Relaxed surfaces of Al2C3N6 (R-3c)

Miller indices refer to the conventional cell with roughly a = 5.5 Å, c = 27.4 Å. A slab's termination, or an adsorbate's site, needn't be the most stable one. Unless it was free, the lattice is the bulk crystal's, which may come from another functional.

A (01-12) slab (12 Al, 18 C and 36 N atoms), relaxed in r2SCAN:
66
Lattice="5.4291 0 0 0 9.6784 0 0 0 26.5629" pbc="T T F"
N 2.202 1.035 7.146
N 0.512 5.874 7.146
C 1.895 2.136 7.504
C 0.82 6.976 7.504
N 1.646 3.279 7.948
N 1.068 8.118 7.948
Al 0.116 4.395 8.264
Al 2.599 9.234 8.264
N 4.39 0.509 8.755
C 4.442 1.719 8.78
N 4.386 2.941 8.821
N 3.754 5.348 8.755
C 3.702 6.558 8.78
N 3.757 7.78 8.821
Al 2.73 3.868 9.558
Al 5.413 8.707 9.558
N 1.628 0.087 9.849
N 1.087 4.926 9.849
C 1.848 1.197 10.298
C 0.867 6.036 10.298
N 2.122 2.306 10.705
N 0.593 7.146 10.705
N 3.387 4.34 11.409
N 4.757 9.18 11.409
C 4.548 0.602 11.885
C 3.596 5.441 11.885
N 4.371 1.687 12.413
N 3.772 6.526 12.413
Al 2.726 2.784 12.538
Al 5.418 7.624 12.538
N 1.054 3.764 13.148
N 1.661 8.604 13.148
C 1.696 0.136 13.281
C 1.018 4.975 13.281
N 1.661 1.346 13.415
N 1.054 6.185 13.415
Al 5.418 2.326 14.025
Al 2.726 7.165 14.025
N 3.772 3.423 14.149
N 4.371 8.262 14.149
C 3.596 4.509 14.678
C 4.548 9.348 14.678
N 4.757 0.77 15.154
N 3.387 5.609 15.154
N 0.593 2.804 15.858
N 2.122 7.643 15.858
C 0.867 3.913 16.265
C 1.848 8.752 16.265
N 1.628 0.184 16.714
N 1.087 5.024 16.714
Al 5.413 1.242 17.005
Al 2.73 6.081 17.005
N 3.757 2.169 17.742
N 4.386 7.009 17.742
C 3.702 3.392 17.783
N 3.754 4.602 17.808
C 4.442 8.231 17.783
N 4.39 9.441 17.808
Al 2.599 0.716 18.298
Al 0.116 5.555 18.298
N 1.068 1.831 18.615
N 1.646 6.67 18.615
C 0.82 2.974 19.059
C 1.895 7.813 19.059
N 0.512 4.076 19.416
N 2.202 8.915 19.416

A (10-11) slab (12 Al, 18 C and 36 N atoms), relaxed in r2SCAN:
66
Lattice="5.4291 0 0 -2.7145 9.2899 0 0 0 27.4427" pbc="T T F"
N -1.225 5.067 6.804
C -1.712 6.182 6.985
N 3.223 7.278 7.131
N 0.998 2.687 7.18
C 1.295 1.642 7.7
Al -0.105 4.055 7.741
N 1.519 0.54 8.234
Al 2.765 8.521 8.405
C 0.856 6.459 8.838
N 1.004 7.663 8.79
N 0.695 5.256 8.97
N 4.3 0.747 9.187
C 4.479 1.949 9.294
N -0.772 3.154 9.348
Al -0.06 9.097 9.725
N -1.67 7.927 9.925
C -1.688 6.776 10.321
Al -0.012 4.467 10.713
N 3.762 5.628 10.715
N 2.119 1.08 11.145
C 1.858 2.267 11.079
N 1.633 3.464 11.084
N 0.639 8.22 11.599
C 0.861 7.032 11.715
N 1.05 5.823 11.767
N -1.063 3.662 12.159
Al 2.695 4.816 12.187
C 4.406 2.52 12.581
Al 2.718 0.22 12.933
N 4.383 1.379 13.004
C -1.856 7.315 13.435
N -1.654 8.516 13.404
N 3.34 6.124 13.528
N 2.09 3.96 13.915
N 1.654 1.567 14.039
C 1.856 2.768 14.008
N 1.046 8.704 14.439
Al -0.004 0.573 14.51
C 1.023 7.563 14.862
Al 2.734 5.267 15.256
N 1.063 6.421 15.284
C -0.861 3.052 15.727
N -1.05 4.26 15.675
N 4.79 1.863 15.843
N -2.119 9.003 16.298
N -1.633 6.619 16.358
C -1.858 7.816 16.364
N 1.667 4.455 16.728
Al 0.012 5.616 16.73
C 1.688 3.308 17.122
N 1.67 2.156 17.518
Al 0.06 0.986 17.718
N 0.772 6.929 18.095
C 0.95 8.134 18.149
N 3.843 0.047 18.256
N -0.695 4.827 18.473
C -0.856 3.624 18.604
N 4.425 2.421 18.653
Al 2.664 1.563 19.037
N 1.195 0.253 19.209
Al 0.105 6.028 19.701
C -1.295 8.442 19.742
N 2.206 2.805 20.311
N -0.998 7.396 20.262
C 1.712 3.901 20.457
N 1.225 5.016 20.638

A (11-20) slab (16 Al, 24 C and 48 N atoms), relaxed in r2SCAN:
88
Lattice="9.4034 0 0 3.1345 9.1568 0 0 0 24.1726" pbc="T T F"
N 6.706 0.935 6.984
N 2.799 1.113 6.977
C 3.134 2.289 6.978
N 3.47 3.466 6.977
N 8.966 3.644 6.984
C 6.441 2.076 7.231
C 9.231 2.502 7.231
N 9.413 1.307 7.545
N 6.259 3.271 7.545
Al 1.561 0.312 8.037
Al 4.708 4.267 8.037
Al 7.961 0.127 8.124
Al 7.711 4.452 8.124
N 6.184 5.673 8.206
N 3.219 8.062 8.206
C 3.293 6.884 8.596
C 6.11 6.851 8.596
N 3.42 5.736 8.954
N 9.014 5.71 9.02
C 9.403 6.868 8.958
N 5.983 7.999 8.954
N 9.793 8.025 9.02
N 1.84 1.103 9.783
N 7.628 1.091 9.815
C 7.836 2.289 9.847
N 4.429 3.475 9.783
N 8.045 3.487 9.815
C 1.671 2.302 9.939
C 4.598 2.277 9.939
N 4.72 1.08 10.111
N 1.549 3.498 10.111
Al 6.271 0.007 10.72
Al 9.401 4.572 10.72
Al 3.135 4.652 10.703
Al 6.269 9.083 10.703
N 10.974 5.705 11.274
N 7.833 8.03 11.274
C 7.912 6.841 11.538
C 10.895 6.894 11.538
N 4.46 5.673 11.731
C 4.702 6.868 11.693
N 4.944 8.062 11.731
N 8.053 5.657 11.766
N 10.754 8.078 11.766
N 2.893 1.094 12.441
N 6.486 1.078 12.407
N 3.376 3.484 12.441
N 9.187 3.5 12.407
C 3.134 2.289 12.48
C 6.345 2.262 12.635
C 9.328 2.316 12.635
N 9.406 1.126 12.898
N 6.266 3.452 12.898
Al 1.567 0.074 13.469
Al 4.701 4.504 13.469
Al 7.838 4.585 13.452
Al 10.969 9.15 13.452
N 6.287 5.658 14.062
N 3.116 8.077 14.062
C 3.238 6.88 14.234
C 6.166 6.855 14.234
C 9.403 6.868 14.326
N 3.407 5.681 14.389
N 9.195 5.67 14.357
N 5.996 8.054 14.389
N 9.612 8.065 14.357
N 7.447 1.131 15.153
N 1.853 1.158 15.219
C 7.836 2.289 15.215
N 4.416 3.421 15.219
N 8.226 3.447 15.153
C 1.726 2.305 15.577
C 4.543 2.273 15.577
N 4.617 1.094 15.966
N 1.652 3.484 15.966
Al 9.528 4.705 16.049
Al 9.279 9.03 16.049
Al 3.128 4.89 16.136
Al 6.275 8.845 16.136
N 10.981 5.885 16.628
N 7.826 7.85 16.628
C 8.009 6.655 16.942
C 10.798 7.081 16.942
N 8.274 5.513 17.188
N 4.366 5.691 17.196
C 4.702 6.868 17.194
N 5.037 8.044 17.196
N 10.533 8.222 17.188

A (10-10) slab (28 Al, 42 C and 84 N atoms), relaxed in r2SCAN:
154
Lattice="5.4291 0 0 0 27.4703 0 0 0 23.8321" pbc="T T F"
N 3.717 1.054 6.451
N 1.712 14.789 6.451
C 4.201 2.125 6.819
N 3.867 12.541 6.772
C 1.228 15.86 6.819
N 1.562 26.276 6.772
C 3.963 11.377 7.019
C 1.466 25.112 7.019
N 4.685 3.179 7.138
N 0.744 16.914 7.138
C 0.788 6.931 7.325
N 0.984 8.184 7.319
N 4.034 10.157 7.287
C 4.642 20.666 7.325
N 4.445 21.92 7.319
N 1.396 23.892 7.287
N 0.527 5.782 7.399
N 4.903 19.517 7.399
Al 2.668 0.094 7.496
Al 2.761 13.829 7.496
Al 2.511 9.135 7.692
Al 2.918 22.871 7.692
Al 5.204 4.34 8.423
Al 0.225 18.075 8.423
N 3.676 7.98 8.53
N 1.377 10.434 8.461
N 1.753 21.715 8.53
N 4.052 24.169 8.461
C 3.651 6.77 8.729
Al 5.254 9.201 8.677
C 1.642 11.6 8.708
C 1.778 20.505 8.729
Al 0.175 22.936 8.677
C 3.787 25.335 8.708
N 2.008 1.14 8.914
C 1.74 2.338 8.929
N 3.67 5.585 8.931
N 1.941 12.756 8.904
N 3.421 14.876 8.914
C 3.689 16.073 8.929
N 1.759 19.32 8.931
N 3.488 26.491 8.904
N 1.505 3.526 9.023
N 3.924 17.261 9.023
N 4.267 3.461 10.022
N 1.162 17.196 10.022
N 0.553 8.193 10.201
N 4.604 10.297 10.219
N 4.876 21.929 10.201
N 0.825 24.032 10.219
N 1.176 5.842 10.313
C 0.899 6.999 10.259
N 4.253 19.577 10.313
C 4.53 20.734 10.259
C 4.379 2.31 10.388
Al 2.637 4.621 10.354
C 4.435 11.484 10.422
C 1.05 16.045 10.388
Al 2.792 18.356 10.354
C 0.994 25.219 10.422
Al 2.768 0.035 10.529
Al 2.661 13.77 10.529
N 4.414 1.136 10.73
N 4.285 12.667 10.69
N 1.015 14.871 10.73
N 1.144 26.403 10.69
N 1.701 1.123 11.805
Al 5.365 9.102 11.799
N 1.581 12.652 11.761
N 3.728 14.858 11.805
Al 0.064 22.837 11.799
N 3.848 26.387 11.761
C 1.826 2.336 11.888
N 1.991 3.536 11.928
N 3.438 5.621 11.904
C 3.603 6.821 11.944
C 1.608 11.446 11.916
C 3.603 16.071 11.888
N 3.438 17.271 11.928
N 1.991 19.356 11.904
C 1.826 20.556 11.944
C 3.821 25.181 11.916
Al 0.064 0.055 12.033
N 3.728 8.034 12.028
Al 5.365 13.79 12.033
N 1.701 21.769 12.028
N 1.581 10.24 12.071
N 3.848 23.975 12.071
N 1.015 8.021 13.102
N 4.285 10.224 13.142
N 4.414 21.756 13.102
N 1.144 23.96 13.142
Al 2.661 9.122 13.303
Al 2.768 22.857 13.303
C 1.05 6.847 13.444
C 4.435 11.408 13.411
C 4.379 20.582 13.444
C 0.994 25.143 13.411
N 4.253 3.315 13.519
Al 2.792 4.536 13.478
N 1.176 17.05 13.519
Al 2.637 18.271 13.478
N 4.876 0.963 13.631
C 4.53 2.158 13.573
N 4.604 12.595 13.613
N 0.553 14.698 13.631
C 0.899 15.893 13.573
N 0.825 26.33 13.613
N 1.162 5.696 13.81
N 4.267 19.431 13.81
N 3.924 5.631 14.809
N 1.505 19.366 14.809
N 1.759 3.572 14.901
C 3.689 6.819 14.903
N 3.421 8.016 14.918
N 1.941 10.136 14.929
N 3.67 17.307 14.901
C 1.74 20.554 14.903
N 2.008 21.751 14.918
N 3.488 23.871 14.929
C 1.778 2.387 15.103
C 1.642 11.292 15.124
C 3.651 16.122 15.103
C 3.787 25.027 15.124
Al 5.254 13.691 15.155
Al 0.175 27.426 15.155
N 1.753 1.177 15.302
N 3.676 14.912 15.302
Al 0.225 4.817 15.409
N 1.377 12.458 15.371
Al 5.204 18.552 15.409
N 4.052 26.193 15.371
Al 2.918 0.021 16.14
Al 2.511 13.756 16.14
Al 2.761 9.063 16.336
Al 2.668 22.798 16.336
N 4.903 3.374 16.433
N 0.527 17.11 16.433
N 4.445 0.972 16.513
C 4.642 2.226 16.507
N 4.034 12.735 16.545
N 0.984 14.708 16.513
C 0.788 15.961 16.507
N 1.396 26.47 16.545
N 0.744 5.978 16.694
N 4.685 19.713 16.694
C 3.963 11.515 16.813
C 1.466 25.25 16.813
C 1.228 7.032 17.013
C 4.201 20.767 17.013
N 3.867 10.351 17.06
N 1.562 24.086 17.06
N 1.712 8.103 17.382
N 3.717 21.838 17.382
